Relaxed structures: BaGaAlTe4

The outermost plane of Te on both faces of a (100) film of BaGaAlTe4 was replaced by S or Se. The film has 14 atoms in its cell. They relaxed, at the in-plane lattice that an earlier step gave it.

A (100) film of BaGaAlTe4, about 8 Å thick (on the ordered crystal's own axes), relaxed in PBEsol (GPAW):
14
Lattice="8.4206 0 0 0 6.6617 0 0 0 20.1113" pbc="T T F"
Te 5.667 1.662 6.467
Te 2.753 4.999 6.467
Ga 4.21 0 7.875
Al 4.21 3.331 7.874
Ba 0 0 8.067
Te 2.76 1.689 9.357
Te 5.661 4.973 9.357
Te 6.97 1.689 10.755
Te 1.45 4.973 10.755
Ba 4.21 0 12.045
Ga 0 0 12.236
Al 0 3.331 12.238
Te 1.457 1.662 13.645
Te 6.963 4.999 13.645

A (100) film of BaGaAlTe4, about 8 Å thick (on the ordered crystal's own axes), relaxed in r2SCAN (GPAW):
14
Lattice="8.4206 0 0 0 6.6617 0 0 0 20.1113" pbc="T T F"
Te 5.674 1.663 6.34
Te 2.747 4.999 6.34
Ga 4.21 0 7.741
Al 4.21 3.331 7.741
Ba 0 0 8.035
Te 2.805 1.687 9.248
Te 5.616 4.975 9.248
Te 7.015 1.687 10.863
Te 1.406 4.975 10.863
Ba 4.21 0 12.076
Ga 0 0 12.371
Al 0 3.331 12.37
Te 1.464 1.663 13.772
Te 6.957 4.999 13.772

A (100) film of BaGaAlTe4, about 8 Å thick (on the ordered crystal's own axes), with S for the outermost Te, relaxed in PBEsol (GPAW):
14
Lattice="8.4206 0 0 0 6.6617 0 0 0 20.1789" pbc="T T F"
S 5.423 1.657 6.919
S 2.997 5.004 6.919
Al 4.21 3.331 7.924
Ga 4.21 0 8.005
Ba 0 0 8.115
Te 2.699 1.7 9.408
Te 5.721 4.962 9.408
Te 6.909 1.7 10.771
Te 1.511 4.962 10.771
Ba 4.21 0 12.064
Ga 0 0 12.174
Al 0 3.331 12.255
S 1.213 1.657 13.26
S 7.208 5.004 13.26

A (100) film of BaGaAlTe4, about 8 Å thick (on the ordered crystal's own axes), with S for the outermost Te, relaxed in r2SCAN (GPAW):
14
Lattice="8.4206 0 0 0 6.6617 0 0 0 20.1789" pbc="T T F"
S 5.412 1.657 6.822
S 3.009 5.005 6.822
Al 4.21 3.331 7.829
Ga 4.21 0 7.911
Ba 0 0 8.057
Te 2.727 1.698 9.325
Te 5.693 4.963 9.325
Te 6.937 1.698 10.854
Te 1.483 4.963 10.854
Ba 4.21 0 12.122
Ga 0 0 12.268
Al 0 3.331 12.35
S 1.202 1.657 13.357
S 7.219 5.005 13.357

A (100) film of BaGaAlTe4, about 8 Å thick (on the ordered crystal's own axes), with Se for the outermost Te, relaxed in PBEsol (GPAW):
14
Lattice="8.4206 0 0 0 6.6617 0 0 0 20.1789" pbc="T T F"
Se 5.531 1.653 6.775
Se 2.889 5.009 6.775
Al 4.21 3.331 7.927
Ga 4.21 0 7.981
Ba 0 0 8.095
Te 2.722 1.696 9.407
Te 5.698 4.966 9.407
Te 6.933 1.696 10.772
Te 1.488 4.966 10.772
Ba 4.21 0 12.084
Ga 0 0 12.198
Al 0 3.331 12.251
Se 1.321 1.653 13.404
Se 7.1 5.009 13.404

A (100) film of BaGaAlTe4, about 8 Å thick (on the ordered crystal's own axes), with Se for the outermost Te, relaxed in r2SCAN (GPAW):
14
Lattice="8.4206 0 0 0 6.6617 0 0 0 20.1789" pbc="T T F"
Se 5.521 1.653 6.67
Se 2.899 5.009 6.67
Al 4.21 3.331 7.822
Ga 4.21 0 7.876
Ba 0 0 8.043
Te 2.755 1.694 9.318
Te 5.666 4.967 9.318
Te 6.965 1.694 10.861
Te 1.455 4.967 10.861
Ba 4.21 0 12.136
Ga 0 0 12.303
Al 0 3.331 12.357
Se 1.311 1.653 13.509
Se 7.11 5.009 13.509
